Relaxed surfaces of Ca3SiO (R-3m)

Miller indices refer to the conventional cell with roughly a = 6.7 Å, c = 24.7 Å. A slab's termination, or an adsorbate's site, needn't be the most stable one. Unless it was free, the lattice is the bulk crystal's, which may come from another functional.

A (11-20) slab (36 Ca, 12 O and 12 Si atoms), relaxed in r2SCAN:
60
Lattice="9.0786 0 0 4.2197 10.4273 0 0 0 28.3574" pbc="T T F"
Ca 2.219 5.293 7.709
Ca 8.227 3.199 7.937
Ca 5.291 7.388 7.937
Ca 5.081 2.192 8.98
Ca 8.436 8.399 8.975
Ca 0.116 0.082 9.148
O 7.347 1.516 9.109
O 6.173 9.069 9.107
O 4.65 0.081 9.341
Si 1.782 2.958 9.313
Si 6.757 5.292 9.334
Si 11.736 7.629 9.312
Ca 2.961 0.374 10.676
Ca 10.566 10.211 10.663
Ca 3.925 4.974 10.857
Ca 9.587 5.618 10.857
Ca 7.859 2.645 11.001
Ca 5.664 7.938 10.999
Si 0.11 0.08 12.48
Si 5.036 2.398 12.518
Ca 1.759 3.026 12.513
O 2.218 5.296 12.515
Ca 11.762 7.567 12.514
Si 8.478 8.189 12.519
O 8.715 4.107 12.558
Ca 6.754 5.286 12.627
O 4.802 6.48 12.558
Ca 3.016 0.357 14.173
Ca 7.98 2.686 14.181
Ca 3.845 5.025 14.192
Ca 9.665 5.571 14.184
Ca 5.551 7.9 14.176
Ca 10.494 10.239 14.165
Ca 0.105 0.072 15.731
O 4.648 0.083 15.842
O 7.231 1.266 15.799
Ca 5.113 2.354 15.843
Si 1.829 2.976 15.838
Si 11.685 7.612 15.839
Ca 8.408 8.239 15.845
O 6.286 9.321 15.8
Si 6.76 5.293 15.878
Ca 8.093 2.725 17.358
Ca 5.429 7.858 17.356
Ca 2.938 0.405 17.5
Ca 10.574 10.188 17.5
Ca 3.917 4.997 17.694
Ca 9.611 5.588 17.681
Si 0.108 0.078 19.024
Si 5.087 2.415 19.046
O 2.22 5.295 19.017
Si 8.431 8.171 19.044
Ca 6.765 5.296 19.209
O 4.918 6.73 19.248
O 8.603 3.855 19.25
Ca 1.787 3.185 19.383
Ca 11.731 7.406 19.377
Ca 7.72 2.175 20.42
Ca 5.798 8.413 20.42
Ca 4.649 0.079 20.648

A (11-20) slab (36 Ca, 12 O and 12 Si atoms), relaxed in r2SCAN with the first 30 atoms held:
60
Lattice="9.0786 0 0 4.2197 10.4273 0 0 0 26.67" pbc="T T F"
Ca 0 0 10.831
O 4.539 0 10.831
O 7.115 1.2 10.831
Ca 4.993 2.292 10.831
Si 1.725 2.919 10.831
Si 6.649 5.214 10.831
Si 11.574 7.508 10.831
Ca 8.305 8.135 10.831
O 6.183 9.227 10.831
Ca 2.89 0.272 12.464
Ca 7.864 2.607 12.491
Ca 3.759 4.942 12.518
Ca 9.54 5.486 12.518
Ca 5.434 7.82 12.491
Ca 10.408 10.155 12.464
Si 0 0 14.152
Si 4.925 2.295 14.152
Ca 1.656 2.921 14.152
O 8.613 4.013 14.152
O 2.11 5.214 14.152
Ca 6.649 5.214 14.152
O 4.685 6.414 14.152
Ca 11.642 7.506 14.152
Si 8.374 8.132 14.152
Ca 2.89 0.272 15.839
Ca 7.864 2.607 15.812
Ca 3.759 4.942 15.785
Ca 9.54 5.486 15.785
Ca 5.434 7.82 15.812
Ca 10.408 10.155 15.839
Ca 1.412 3.21 7.05
Ca 11.887 7.218 7.05
Ca 6.649 5.214 7.114
O 8.512 4.058 7.579
O 2.11 5.214 7.569
O 4.786 6.369 7.579
Si 0 0 7.794
Si 4.861 2.311 7.821
Si 8.437 8.116 7.821
Ca 3.795 4.911 8.932
Ca 9.504 5.516 8.932
Ca 7.798 2.596 9.016
Ca 5.5 7.831 9.016
Ca 2.883 0.324 9.087
Ca 10.415 10.104 9.087
Ca 0 0 17.343
Ca 5.046 2.318 17.352
Si 1.745 2.759 17.407
Si 6.649 5.214 17.358
Si 11.553 7.668 17.407
Ca 8.252 8.109 17.352
O 4.539 0 17.516
O 7.176 1.306 17.603
O 6.122 9.121 17.603
Ca 8.142 3.082 18.981
Ca 5.157 7.346 18.981
Ca 2.823 0.202 19.116
Ca 10.476 10.225 19.116
Ca 3.239 3.843 19.804
Ca 10.059 6.584 19.804

A (10-14) slab (27 Ca, 9 O and 9 Si atoms), relaxed in r2SCAN with the first 17 atoms held:
45
Lattice="6.6417 0 0 0 11.2487 0 0 0 27.6435" pbc="T T F"
Ca 1.633 8.664 11.718
Ca 5.008 8.664 11.718
O 0 6.951 12.025
Ca 1.66 5.366 12.191
Ca 4.981 5.366 12.191
O 3.321 3.782 12.358
Ca 1.687 2.069 12.665
Ca 4.954 2.069 12.665
Si 0 10.68 13.791
Ca 3.321 10.656 13.856
O 3.321 1.703 14.295
Ca 0 7.327 14.295
Si 3.321 7.327 14.295
Ca 3.321 3.998 14.734
Si 0 3.975 14.799
Ca 1.687 1.336 15.926
Ca 4.954 1.336 15.926
Ca 3.325 5.258 7.292
O 3.322 3.154 7.834
Ca 1.628 1.705 8.147
Ca 5.013 1.702 8.147
O 0 0.024 8.194
Ca 1.599 9.499 8.445
Ca 5.044 9.495 8.444
Ca 0.001 6.535 9.6
Si 3.321 6.877 9.736
O 0.001 8.989 9.969
Ca 3.322 3.603 10.075
Si 0 3.342 10.237
Si 3.322 0.073 10.372
Ca 0 0.088 10.542
O 3.321 10.869 16.229
Ca 1.696 9.219 16.446
Ca 4.98 9.275 16.414
O 6.641 7.613 16.622
Ca 5.026 5.918 16.78
Ca 1.517 5.832 17.205
Si 3.295 3.274 17.825
Si 6.638 11.226 18.133
Ca 6.633 3.151 18.437
Ca 3.321 0.01 18.597
O 6.267 5.457 18.688
Si 3.32 7.904 18.679
Ca 6.555 7.956 18.99
Ca 4.245 5.326 19.747

A (01-12) slab (18 Ca, 6 O and 6 Si atoms), relaxed in r2SCAN:
30
Lattice="6.6417 0 0 0 9.0786 0 0 0 25.4473" pbc="T T F"
Ca 3.275 3.79 7.796
Ca 5.708 1.331 7.899
Si 6.552 4.154 8.13
O 3.676 1.879 8.838
Ca 1.491 6.138 9.867
Ca 4.961 6.151 9.86
O 3.212 4.543 10.018
Ca 3.264 0.105 10.14
Ca 1.588 2.815 10.266
Si 6.59 9.021 10.331
Ca 4.878 2.956 10.513
O 3.246 7.12 11.204
Ca 3.199 5.014 12.366
Si 6.54 4.944 12.464
Ca 4.922 7.833 12.724
Ca 1.601 7.895 12.723
Si 3.219 1.706 12.984
Ca 6.52 1.635 13.082
O 6.567 8.608 14.244
Ca 1.557 3.693 14.934
Si 3.269 6.706 15.116
Ca 4.908 3.834 15.182
Ca 6.585 6.544 15.307
O 6.533 2.106 15.429
Ca 1.64 0.498 15.587
Ca 4.812 0.511 15.581
O 0.355 4.77 16.61
Si 3.231 2.496 17.318
Ca 2.388 5.318 17.548
Ca 6.595 2.859 17.652

A (10-11) slab (36 Ca, 12 O and 12 Si atoms), relaxed in r2SCAN with the first 20 atoms held:
60
Lattice="6.6417 0 0 0 16.8989 0 0 0 26.2237" pbc="T T F"
Ca 1.633 3.748 11.542
Ca 5.008 3.748 11.542
Ca 1.687 12.197 11.542
Ca 4.954 12.197 11.542
Ca 0 6.649 11.835
Ca 3.321 15.098 11.835
Si 3.321 6.596 11.879
Si 0 15.046 11.879
Ca 0 1.305 13.112
Si 3.321 1.305 13.112
Si 0 9.755 13.112
Ca 3.321 9.755 13.112
Si 0 4.463 14.345
Si 3.321 12.913 14.345
Ca 3.321 4.411 14.389
Ca 0 12.86 14.389
Ca 1.687 7.312 14.681
Ca 4.954 7.312 14.681
Ca 1.633 15.762 14.681
Ca 5.008 15.762 14.681
Ca 3.321 0.576 7.55
Si 0 16.854 7.912
Ca 0 2.866 8.681
Ca 3.321 11.561 8.787
Si 3.321 3.303 8.987
Si 0 11.671 9.061
Ca 1.593 14.554 9.083
Ca 5.049 14.554 9.083
Ca 1.651 5.986 9.193
Ca 4.991 5.986 9.193
O 3.321 16.145 9.587
O 0 7.563 9.752
O 0 4.85 10.246
O 3.321 13.356 10.206
Ca 1.541 9.161 10.296
Ca 5.101 9.161 10.296
Ca 1.658 0.642 10.384
Ca 4.983 0.642 10.384
O 3.321 10.533 10.881
O 0 2.126 11.006
O 3.321 8.934 15.218
O 0 0.527 15.342
Ca 1.662 10.418 15.84
Ca 4.979 10.418 15.84
Ca 1.78 1.898 15.927
Ca 4.862 1.898 15.927
O 3.321 6.21 15.978
O 0 14.603 16.018
O 3.321 3.497 16.471
O 0 11.814 16.637
Ca 1.67 5.073 17.031
Ca 4.972 5.073 17.031
Ca 1.728 13.405 17.141
Ca 4.914 13.405 17.141
Si 0 7.757 17.237
Si 3.321 16.287 17.163
Ca 0 16.398 17.437
Ca 3.321 8.194 17.543
Si 3.321 11.105 18.311
Ca 0 10.484 18.673
